Relaxed structures from a DFT study of interstitial H near the interface of pseudomorphic Al0.25Ga0.75As on GaAs(001)

They can include metastable forms and reference structures, such as a clean host or a free molecule. Learned potentials proposed many of the starting structures, and made any amorphous part.

A periodic cell (Al12As96Ga84H, charge -1), relaxed in r2SCAN:
193
Lattice="11.3359 0 0 0 11.3359 0 0 0 34.0223" pbc="T T T"
As 1.419 1.408 0.698
As 7.088 1.41 0.699
As 4.259 4.247 0.698
As 9.926 4.247 0.699
As 1.419 7.077 0.699
As 7.087 7.076 0.697
As 4.257 9.914 0.699
As 9.926 9.915 0.697
Ga 0.004 2.828 2.115
Ga 5.672 2.829 2.116
Ga 2.838 5.662 2.115
Ga 8.506 5.662 2.115
Ga 0.004 8.497 2.116
Ga 5.672 8.495 2.115
Ga 2.838 11.33 2.116
Ga 8.507 11.33 2.115
As 4.254 1.413 3.534
As 9.922 1.413 3.534
As 1.419 4.247 3.533
As 7.087 4.248 3.535
As 4.254 7.08 3.534
As 9.922 7.081 3.534
As 1.419 9.915 3.535
As 7.087 9.915 3.533
Ga 2.836 2.831 4.95
Ga 8.504 2.83 4.95
Ga 2.836 8.498 4.95
Ga 0.002 5.664 4.95
Ga 5.67 5.665 4.951
Ga 8.504 8.499 4.95
Ga 0.001 11.333 4.951
Ga 5.67 11.332 4.95
As 1.417 1.416 6.367
As 7.085 1.415 6.367
As 4.251 4.25 6.367
As 9.919 4.249 6.367
As 1.417 7.083 6.367
As 7.085 7.084 6.367
As 4.251 9.917 6.367
As 9.918 9.917 6.367
Ga -0.001 2.833 7.786
Ga 5.668 2.833 7.785
Ga 2.833 5.667 7.786
Ga 8.502 5.667 7.785
Ga 0 8.501 7.785
Ga 5.668 8.501 7.786
Ga 2.833 11.334 7.785
Ga 8.501 11.335 7.786
As 4.248 1.418 9.198
As 9.917 1.417 9.2
As 1.415 4.252 9.201
As 7.083 4.251 9.2
As 4.249 7.085 9.2
As 9.917 7.085 9.199
As 1.415 9.919 9.2
As 7.082 9.92 9.202
Ga 5.662 0.004 10.621
Ga 11.333 0 10.621
Ga 2.832 2.834 10.62
Ga 8.499 2.835 10.621
Ga 5.666 5.669 10.621
Ga 11.332 5.67 10.621
Ga 2.831 8.503 10.621
Ga 8.5 8.502 10.621
As 1.413 1.419 12.032
As 7.078 1.422 12.034
As 4.248 4.253 12.032
As 9.914 4.255 12.034
As 1.412 7.088 12.034
As 7.081 7.087 12.034
As 4.245 9.924 12.034
As 9.915 9.921 12.034
Ga 2.825 0.001 13.46
Ga 8.492 0.001 13.453
Ga 5.665 2.842 13.46
Ga 11.332 2.837 13.453
Ga 2.829 5.67 13.453
Ga 8.497 5.671 13.459
Ga 5.665 8.51 13.453
Ga 11.331 8.505 13.459
As 4.247 1.419 14.865
As 9.907 1.423 14.856
As 1.411 4.255 14.865
As 7.078 4.262 14.876
As 4.243 7.095 14.856
As 9.912 7.09 14.87
As 1.404 9.924 14.876
As 7.082 9.92 14.87
Ga 5.663 0.004 16.291
Ga 11.304 0.003 16.29
Ga 2.83 2.836 16.285
Ga 8.498 2.836 16.291
Ga 5.663 5.698 16.29
Ga 11.33 5.672 16.29
Ga 2.83 8.503 16.291
Ga 8.498 8.504 16.304
As 1.393 1.421 17.679
As 7.094 1.409 17.695
As 4.245 4.273 17.679
As 9.913 4.258 17.701
As 1.408 7.089 17.701
As 7.071 7.108 17.723
As 4.257 9.908 17.695
As 9.894 9.931 17.723
Ga 0.002 2.845 19.122
Ga 5.673 2.85 19.074
Ga 2.821 5.664 19.122
Ga 8.494 5.676 19.125
Ga 11.326 8.508 19.125
Ga 2.816 11.329 19.073
Ga 5.704 8.565 19.183
Ga 8.437 11.298 19.183
As 4.215 1.451 20.415
As 9.924 1.408 20.517
As 7.088 4.237 20.534
As 1.408 4.258 20.549
As 4.258 7.078 20.517
As 9.888 7.114 20.543
As 1.429 9.914 20.534
As 6.949 10.053 20.678
Ga 2.869 2.797 21.949
Al 5.669 5.665 21.947
Al 11.319 5.683 21.939
Ga 8.44 8.562 21.93
Al 0.001 11.333 21.947
Ga 8.545 2.836 21.951
Ga 2.83 8.457 21.951
Al 5.351 0.315 22.262
H 4.37 1.295 23.226
As 1.419 1.399 23.362
As 7.204 1.423 23.401
As 4.267 4.247 23.362
As 9.942 4.258 23.375
As 1.408 7.06 23.375
As 7.105 7.062 23.365
As 4.243 9.798 23.401
As 9.94 9.897 23.365
Ga 5.682 2.783 24.744
Ga 2.884 11.321 24.744
Ga 0.014 2.816 24.779
Ga 8.508 5.649 24.795
Ga 2.851 5.652 24.779
Ga 5.686 8.439 24.802
Ga 0.017 8.495 24.795
Ga 8.563 11.317 24.802
As 4.266 1.4 26.211
As 9.945 1.413 26.234
As 1.432 4.234 26.207
As 7.079 4.237 26.209
As 4.253 7.057 26.234
As 9.928 7.075 26.21
As 1.43 9.924 26.209
As 7.098 9.905 26.2
Ga 2.852 2.814 27.623
Ga 8.504 2.835 27.622
Al 5.683 5.648 27.631
Al 0.012 5.655 27.614
Ga 2.831 8.498 27.622
Ga 8.509 8.494 27.624
Al 0.019 11.32 27.631
Al 5.679 11.323 27.615
As 7.093 1.402 29.044
As 9.933 4.245 29.045
As 1.422 7.069 29.045
As 7.09 7.075 29.05
As 4.264 9.91 29.044
As 9.928 9.912 29.05
As 1.428 1.404 29.052
As 4.263 4.238 29.052
Ga 0.01 2.825 30.46
Ga 5.677 2.818 30.461
Ga 2.842 5.657 30.46
Ga 8.512 5.66 30.46
Ga 0.007 8.49 30.46
Ga 5.675 8.493 30.462
Ga 2.848 11.325 30.461
Ga 8.509 11.327 30.462
As 4.26 1.407 31.891
As 9.926 1.41 31.886
As 1.424 4.242 31.888
As 7.093 4.241 31.884
As 4.257 7.076 31.886
As 9.925 7.077 31.888
As 1.425 9.909 31.884
As 7.091 9.912 31.888
Ga 2.841 2.826 33.302
Ga 8.509 2.827 33.301
Al 0.006 5.66 33.297
Al 5.675 5.659 33.294
Ga 2.84 8.494 33.301
Ga 8.508 8.495 33.302
Al 0.007 11.328 33.294
Al 5.675 11.327 33.3

A periodic cell (Al12As96Ga84H, net moment 1 μB), relaxed in r2SCAN:
193
Lattice="11.3359 0 0 0 11.3359 0 0 0 34.0223" pbc="T T T"
As 1.405 1.422 0.709
As 7.075 1.421 0.707
As 4.245 4.262 0.709
As 9.913 4.26 0.707
As 1.407 7.089 0.707
As 7.074 7.089 0.708
As 4.245 9.928 0.707
As 9.914 9.928 0.708
Ga 2.827 0.006 2.124
Ga 8.495 0.006 2.125
Ga 5.661 2.84 2.124
Ga 11.328 2.84 2.126
Ga 2.827 5.674 2.125
Ga 8.495 5.673 2.124
Ga 5.661 8.507 2.125
Ga 11.329 8.508 2.124
As 4.248 1.419 3.539
As 9.916 1.419 3.539
As 1.413 4.254 3.539
As 7.081 4.254 3.538
As 4.248 7.087 3.539
As 9.916 7.087 3.539
As 1.413 9.922 3.538
As 7.081 9.921 3.538
Ga 5.666 0.001 4.953
Ga 11.333 0.001 4.954
Ga 2.831 2.835 4.953
Ga 8.5 2.835 4.952
Ga 5.665 5.669 4.954
Ga 11.333 5.669 4.953
Ga 2.831 8.503 4.952
Ga 8.499 8.503 4.953
As 1.418 1.415 6.368
As 7.087 1.415 6.366
As 4.252 4.249 6.368
As 9.92 4.248 6.366
As 1.418 7.083 6.366
As 7.085 7.083 6.368
As 4.252 9.915 6.365
As 9.92 9.917 6.368
Ga 0.001 2.831 7.782
Ga 5.672 2.83 7.78
Ga 2.836 5.665 7.782
Ga 8.504 5.664 7.781
Ga 0.003 8.499 7.781
Ga 5.669 8.499 7.782
Ga 2.836 11.33 7.78
Ga 8.504 11.334 7.782
As 4.261 1.406 9.19
As 9.924 1.412 9.198
As 1.422 4.245 9.196
As 7.091 4.244 9.196
As 4.255 7.079 9.198
As 9.925 7.078 9.193
As 1.423 9.912 9.196
As 7.09 9.913 9.195
Ga 2.845 2.822 10.599
Ga 8.508 2.828 10.614
Ga 0.005 5.662 10.61
Ga 5.674 5.66 10.61
Ga 2.839 8.495 10.614
Ga 8.508 8.494 10.606
Ga 0.007 11.329 10.61
Ga 5.675 11.328 10.612
As 1.435 1.406 12.017
As 7.094 1.406 12.029
As 4.261 4.231 12.017
As 9.929 4.244 12.028
As 1.423 7.074 12.028
As 7.096 7.075 12.021
As 4.261 9.909 12.028
As 9.928 9.907 12.021
Ga 0.025 2.826 13.429
Ga 5.677 2.824 13.443
Ga 2.842 5.642 13.429
Ga 8.51 5.662 13.443
Ga 0.005 8.493 13.443
Ga 5.68 8.487 13.438
Ga 2.844 11.326 13.443
Ga 8.516 11.323 13.438
As 9.956 1.4 14.833
As 4.267 7.047 14.833
As 4.259 1.408 14.861
As 1.427 4.24 14.863
As 7.099 4.239 14.856
As 9.928 7.075 14.863
As 1.428 9.904 14.856
As 7.1 9.903 14.853
Ga 8.551 2.823 16.236
Ga 2.844 8.451 16.236
Ga 2.843 2.824 16.282
Ga 0.009 5.658 16.281
Ga 5.676 5.65 16.275
Ga 8.512 8.491 16.282
Ga 0.016 11.326 16.275
Ga 5.682 11.321 16.263
As 7.148 1.402 17.633
As 4.264 9.854 17.633
As 1.422 1.412 17.705
As 4.255 4.244 17.705
As 9.928 4.24 17.694
As 1.426 7.075 17.694
As 7.091 7.067 17.694
As 9.936 9.912 17.693
Ga 5.762 2.837 19.027
Ga 2.83 11.24 19.026
Ga 11.331 2.828 19.13
Ga 2.838 5.672 19.13
Ga 8.507 5.657 19.117
Ga 0.01 8.496 19.118
Ga 5.676 8.488 19.108
Ga 8.515 11.327 19.107
As 4.561 1.105 20.227
As 9.906 1.421 20.544
As 7.077 4.248 20.543
As 1.35 4.317 20.539
As 4.246 7.097 20.544
As 9.914 7.089 20.534
As 1.419 9.926 20.543
As 7.127 9.876 20.525
H 3.561 2.107 21.178
Al 11.327 0.015 21.958
Ga 8.493 2.841 21.972
Al 5.652 5.676 21.958
Al 11.3 5.703 21.97
Ga 2.826 8.51 21.972
Ga 8.517 8.486 21.961
Al 5.743 11.259 21.963
Ga 2.616 3.051 22.173
As 1.334 1.429 23.45
As 7.06 1.429 23.382
As 4.238 4.333 23.45
As 9.9 4.27 23.391
As 1.397 7.103 23.391
As 7.067 7.092 23.381
As 4.238 9.943 23.382
As 9.911 9.936 23.381
Ga 2.818 0.026 24.813
Ga 8.486 0.016 24.804
Ga 5.641 2.848 24.813
Ga 8.477 5.683 24.809
Ga 5.651 8.517 24.804
Ga 11.32 8.525 24.809
Ga 11.274 2.853 24.854
Ga 2.814 5.729 24.854
As 4.232 1.435 26.235
As 1.395 4.271 26.236
As 7.064 4.264 26.23
As 9.901 7.101 26.224
As 1.403 9.939 26.229
As 7.071 9.932 26.223
As 9.87 1.43 26.258
As 4.237 7.132 26.258
Al 5.654 0.013 27.64
Al 11.317 0.016 27.643
Al 5.651 5.686 27.643
Al 11.315 5.687 27.645
Ga 8.487 8.516 27.647
Ga 2.813 2.854 27.655
Ga 8.465 2.852 27.669
Ga 2.815 8.538 27.669
As 1.396 1.428 29.063
As 7.055 1.425 29.074
As 4.239 4.27 29.063
As 9.903 4.271 29.065
As 1.396 7.099 29.065
As 7.068 7.096 29.062
As 4.242 9.948 29.074
As 9.907 9.934 29.062
Ga 2.819 0.021 30.488
Ga 8.487 0.012 30.482
Ga 5.646 2.848 30.488
Ga 11.32 2.849 30.481
Ga 2.818 5.683 30.481
Ga 8.487 5.683 30.484
Ga 5.655 8.515 30.482
Ga 11.32 8.515 30.484
As 4.234 1.432 31.908
As 9.906 1.428 31.898
As 1.405 4.262 31.899
As 7.072 4.261 31.9
As 4.238 7.097 31.898
As 9.905 7.097 31.902
As 1.405 9.93 31.9
As 7.074 9.928 31.901
Al 5.657 0.01 33.311
Al 11.324 0.011 33.311
Ga 2.819 2.847 33.322
Ga 8.49 2.844 33.317
Al 5.656 5.678 33.311
Al 11.324 5.678 33.311
Ga 2.823 8.512 33.317
Ga 8.491 8.512 33.32

A periodic cell (Al12As96Ga84H, net moment 1 μB), relaxed in r2SCAN:
193
Lattice="11.3359 0 0 0 11.3359 0 0 0 34.0223" pbc="T T T"
As 1.418 1.42 0.697
As 7.086 1.419 0.697
As 4.257 4.259 0.697
As 9.925 4.259 0.697
As 1.418 7.088 0.697
As 7.086 7.088 0.697
As 4.257 9.927 0.697
As 9.924 9.926 0.697
Ga 2.838 0.005 2.116
Ga 8.505 0.005 2.116
Ga 0.004 2.839 2.116
Ga 5.672 2.839 2.116
Ga 2.838 5.673 2.116
Ga 8.506 5.673 2.116
Ga 0.004 8.507 2.116
Ga 5.672 8.507 2.116
As 4.256 1.42 3.532
As 9.924 1.42 3.532
As 1.421 4.255 3.532
As 7.089 4.255 3.532
As 4.256 7.088 3.532
As 9.924 7.088 3.532
As 1.421 9.923 3.532
As 7.089 9.923 3.532
Ga 0.005 0.004 4.948
Ga 5.673 0.004 4.949
Ga 2.839 2.838 4.948
Ga 8.507 2.837 4.948
Ga 0.005 5.671 4.949
Ga 5.673 5.672 4.948
Ga 2.839 8.506 4.947
Ga 8.507 8.506 4.948
As 1.423 1.42 6.364
As 7.091 1.419 6.364
As 4.257 4.254 6.364
As 9.925 4.253 6.364
As 1.423 7.088 6.364
As 7.091 7.088 6.364
As 4.257 9.921 6.364
As 9.925 9.921 6.364
Ga 2.84 0.002 7.78
Ga 8.508 0.002 7.781
Ga 0.006 2.836 7.781
Ga 5.674 2.836 7.78
Ga 2.84 5.67 7.781
Ga 8.508 5.67 7.78
Ga 0.006 8.504 7.78
Ga 5.674 8.504 7.781
As 4.258 1.419 9.196
As 9.927 1.418 9.197
As 1.424 4.252 9.197
As 7.092 4.252 9.196
As 4.258 7.086 9.197
As 9.926 7.086 9.196
As 1.424 9.92 9.196
As 7.092 9.92 9.197
Ga 0.009 0 10.613
Ga 5.675 0.001 10.613
Ga 2.842 2.835 10.613
Ga 8.509 2.835 10.613
Ga 0.007 5.669 10.613
Ga 5.676 5.669 10.613
Ga 2.841 8.503 10.613
Ga 8.509 8.503 10.613
As 1.426 1.416 12.029
As 7.093 1.417 12.029
As 4.26 4.251 12.029
As 9.927 4.251 12.029
As 1.425 7.085 12.029
As 7.093 7.085 12.029
As 4.259 9.92 12.028
As 9.928 9.918 12.029
Ga 2.845 0.001 13.447
Ga 8.512 0 13.444
Ga 0.008 2.832 13.444
Ga 5.677 2.834 13.447
Ga 2.842 5.669 13.444
Ga 8.51 5.667 13.446
Ga 0.008 8.5 13.447
Ga 5.676 8.502 13.444
As 4.263 1.416 14.865
As 9.927 1.418 14.862
As 1.427 4.248 14.858
As 7.095 4.249 14.864
As 4.26 7.085 14.861
As 9.928 7.081 14.865
As 1.425 9.919 14.86
As 7.096 9.917 14.858
Ga 0.009 0 16.276
Ga 5.687 0 16.277
Ga 2.844 2.835 16.279
Ga 8.512 2.833 16.283
Ga 0.008 5.657 16.276
Ga 5.677 5.668 16.276
Ga 2.842 8.502 16.276
Ga 8.509 8.5 16.278
As 1.422 1.42 17.691
As 7.101 1.413 17.703
As 9.932 4.244 17.703
As 4.263 4.251 17.694
As 1.426 7.076 17.686
As 7.093 7.081 17.695
As 4.268 9.918 17.686
As 9.924 9.922 17.69
Ga 2.855 0.01 19.091
Ga 8.525 0.004 19.128
Ga 0.005 2.819 19.128
Ga 5.682 2.835 19.111
Ga 2.846 5.669 19.11
Ga 8.51 5.663 19.112
Ga 5.675 8.498 19.11
Ga 11.334 8.488 19.09
As 4.257 1.423 20.53
As 7.105 4.24 20.536
As 1.423 4.258 20.527
As 4.263 7.081 20.532
As 9.921 7.088 20.53
As 1.44 9.903 20.479
As 7.087 9.921 20.527
As 9.959 1.386 20.57
Al 5.672 0.003 21.946
Ga 2.854 2.86 21.944
Al 0.006 5.673 21.946
Al 5.681 5.663 21.941
Ga 2.838 8.508 21.944
Ga 8.485 8.492 21.945
Ga 8.524 2.821 21.957
Al 0.069 11.274 22.009
H 1.124 10.271 23.078
As 7.077 1.424 23.369
As 1.429 1.477 23.385
As 4.262 4.269 23.375
As 9.921 4.268 23.369
As 1.411 7.095 23.364
As 7.076 7.082 23.374
As 4.251 9.934 23.364
As 9.87 9.916 23.384
Ga 2.832 0.018 24.787
Ga 8.479 0.017 24.805
Ga 5.668 2.842 24.795
Ga 11.326 2.867 24.808
Ga 2.83 5.683 24.786
Ga 8.502 5.677 24.795
Ga 5.663 8.514 24.786
Ga 11.326 8.514 24.786
As 4.255 1.425 26.217
As 9.916 1.428 26.212
As 1.425 4.267 26.22
As 7.087 4.258 26.213
As 4.248 7.097 26.209
As 9.919 7.09 26.216
As 1.415 9.93 26.206
As 7.078 9.921 26.22
Al 0.001 0.008 27.623
Al 5.667 0.008 27.631
Ga 2.839 2.842 27.637
Ga 8.502 2.843 27.637
Al 0.001 5.678 27.631
Al 5.667 5.678 27.621
Ga 2.83 8.514 27.63
Ga 8.503 8.506 27.636
As 1.414 1.422 29.045
As 7.083 1.42 29.049
As 4.258 4.265 29.047
As 9.924 4.261 29.049
As 1.415 7.092 29.048
As 7.08 7.087 29.047
As 4.252 9.93 29.048
As 9.923 9.931 29.045
Ga 2.833 0.008 30.466
Ga 8.504 0.007 30.467
Ga 0.002 2.84 30.467
Ga 5.67 2.842 30.467
Ga 2.836 5.677 30.466
Ga 8.502 5.675 30.467
Ga 0.001 8.511 30.467
Ga 5.668 8.509 30.466
As 4.252 1.425 31.885
As 9.921 1.423 31.887
As 1.42 4.257 31.885
As 7.088 4.257 31.887
As 4.252 7.092 31.887
As 9.92 7.093 31.884
As 1.419 9.925 31.887
As 7.087 9.924 31.885
Al 0.002 0.006 33.3
Al 5.67 0.006 33.297
Ga 2.837 2.841 33.306
Ga 8.505 2.84 33.306
Al 0.002 5.675 33.297
Al 5.67 5.674 33.299
Ga 2.836 8.508 33.306
Ga 8.504 8.508 33.306

A periodic cell (Al12As96Ga84H, net moment 1 μB), relaxed in r2SCAN:
193
Lattice="11.3359 0 0 0 11.3359 0 0 0 34.0223" pbc="T T T"
As 1.41 1.413 0.705
As 7.078 1.419 0.697
As 4.248 4.256 0.7
As 9.915 4.258 0.701
As 1.409 7.087 0.698
As 7.076 7.083 0.701
As 4.249 9.927 0.701
As 9.915 9.924 0.7
Ga 2.83 0.002 2.121
Ga 8.496 0.004 2.115
Ga 5.663 2.837 2.117
Ga 11.331 2.837 2.117
Ga 2.828 5.672 2.115
Ga 8.496 5.672 2.119
Ga 5.662 8.505 2.116
Ga 11.33 8.506 2.116
As 4.247 1.421 3.533
As 9.913 1.421 3.532
As 1.411 4.256 3.531
As 7.079 4.255 3.533
As 4.245 7.089 3.532
As 9.914 7.089 3.532
As 1.411 9.922 3.534
As 7.079 9.924 3.531
Ga 5.663 0.004 4.947
Ga 11.33 0.005 4.946
Ga 2.829 2.839 4.945
Ga 8.496 2.838 4.946
Ga 5.662 5.673 4.946
Ga 11.331 5.673 4.946
Ga 2.829 8.506 4.947
Ga 8.496 8.507 4.945
As 1.411 1.423 6.361
As 7.079 1.422 6.361
As 4.245 4.257 6.361
As 9.913 4.256 6.361
As 1.411 7.09 6.362
As 7.079 7.091 6.361
As 4.245 9.924 6.362
As 9.913 9.924 6.361
Ga 2.828 0.006 7.775
Ga 8.496 0.006 7.775
Ga 5.662 2.84 7.775
Ga 11.33 2.84 7.775
Ga 2.829 5.674 7.775
Ga 8.496 5.674 7.775
Ga 5.662 8.508 7.776
Ga 11.33 8.508 7.775
As 4.245 1.424 9.191
As 9.913 1.424 9.19
As 1.411 4.258 9.19
As 7.079 4.257 9.191
As 4.245 7.091 9.191
As 9.913 7.091 9.191
As 1.411 9.925 9.191
As 7.079 9.925 9.191
Ga 5.663 0.007 10.605
Ga 11.329 0.007 10.604
Ga 2.828 2.842 10.604
Ga 8.496 2.841 10.605
Ga 5.662 5.675 10.604
Ga 11.331 5.675 10.605
Ga 2.828 8.509 10.605
Ga 8.496 8.509 10.605
As 1.41 1.426 12.018
As 7.079 1.425 12.021
As 4.245 4.259 12.02
As 9.913 4.259 12.02
As 1.411 7.093 12.021
As 7.079 7.092 12.019
As 4.245 9.926 12.019
As 9.913 9.927 12.021
Ga 2.827 0.009 13.43
Ga 8.496 0.008 13.436
Ga 5.662 2.843 13.435
Ga 11.33 2.842 13.434
Ga 2.829 5.677 13.436
Ga 8.496 5.676 13.433
Ga 5.663 8.509 13.434
Ga 11.33 8.51 13.435
As 4.242 1.425 14.847
As 1.411 4.259 14.85
As 7.08 4.26 14.85
As 9.911 7.094 14.849
As 1.412 9.93 14.847
As 9.913 1.426 14.851
As 4.246 7.095 14.851
As 7.079 9.926 14.85
Ga 5.658 0.008 16.259
Ga 11.331 0.009 16.262
Ga 2.828 2.842 16.265
Ga 8.495 2.843 16.266
Ga 5.664 5.678 16.264
Ga 11.33 5.678 16.261
Ga 2.83 8.517 16.263
Ga 8.495 8.509 16.267
As 1.41 1.424 17.681
As 7.071 1.423 17.673
As 4.248 4.26 17.676
As 9.913 4.264 17.678
As 1.41 7.1 17.67
As 7.077 7.094 17.685
As 4.247 9.932 17.684
As 9.915 9.929 17.677
Ga 2.828 0.011 19.099
Ga 8.486 0.005 19.084
Ga 5.664 2.842 19.093
Ga 11.329 2.845 19.091
Ga 2.834 5.69 19.078
Ga 8.497 5.677 19.099
Ga 5.663 8.515 19.102
Ga 11.329 8.509 19.093
As 4.247 1.428 20.52
As 9.891 1.433 20.498
As 1.41 4.284 20.493
As 7.08 4.255 20.514
As 4.245 7.092 20.513
As 9.914 7.097 20.516
As 1.415 9.921 20.515
As 7.086 9.928 20.52
Al 5.676 0.018 21.934
Ga 8.49 2.844 21.945
Ga 2.857 2.901 21.895
Al 5.67 5.678 21.925
Al 11.331 5.682 21.931
Ga 2.819 8.494 21.937
Ga 8.499 8.504 21.944
Al 11.28 11.315 21.884
As 1.261 1.576 23.213
As 4.293 9.883 23.313
As 7.086 1.419 23.367
As 4.256 4.277 23.356
As 9.906 4.277 23.353
As 1.413 7.079 23.361
As 7.103 7.06 23.352
As 9.917 9.924 23.362
H 2.142 0.718 24.093
Ga 5.688 2.868 24.768
Ga 11.281 2.892 24.816
Ga 2.839 5.68 24.795
Ga 8.506 5.675 24.792
Ga 5.693 8.48 24.764
Ga 11.33 8.493 24.774
Ga 8.502 11.334 24.794
Ga 3.465 10.75 25.417
As 9.91 1.423 26.214
As 1.406 4.274 26.212
As 7.092 4.262 26.215
As 4.247 7.101 26.21
As 9.916 7.093 26.213
As 7.081 9.918 26.2
As 4.278 1.535 26.252
As 1.367 9.878 26.256
Al 11.33 0.019 27.64
Ga 8.484 2.826 27.648
Al 5.661 5.678 27.621
Al 11.32 5.673 27.633
Ga 8.504 8.519 27.631
Al 5.636 11.335 27.597
Ga 2.808 2.881 27.665
Ga 2.803 8.47 27.674
As 9.91 4.253 29.048
As 7.078 7.094 29.041
As 4.241 9.921 29.048
As 1.414 1.423 29.057
As 7.073 1.389 29.05
As 4.258 4.274 29.066
As 1.399 7.048 29.087
As 9.922 9.93 29.056
Ga 8.5 0.004 30.478
Ga 5.671 2.827 30.463
Ga 11.327 2.839 30.473
Ga 2.833 5.66 30.501
Ga 8.492 5.674 30.464
Ga 5.661 8.51 30.469
Ga 11.329 8.501 30.476
Ga 2.835 11.334 30.475
As 4.247 1.422 31.889
As 9.915 1.421 31.894
As 1.41 4.242 31.902
As 7.079 4.252 31.884
As 4.249 7.093 31.896
As 9.907 7.087 31.89
As 1.411 9.921 31.89
As 7.082 9.92 31.891
Al 5.664 0.003 33.3
Al 11.331 0.002 33.304
Ga 2.83 2.829 33.316
Ga 8.497 2.84 33.307
Al 5.664 5.669 33.301
Al 11.329 5.671 33.303
Ga 2.83 8.509 33.311
Ga 8.494 8.503 33.311
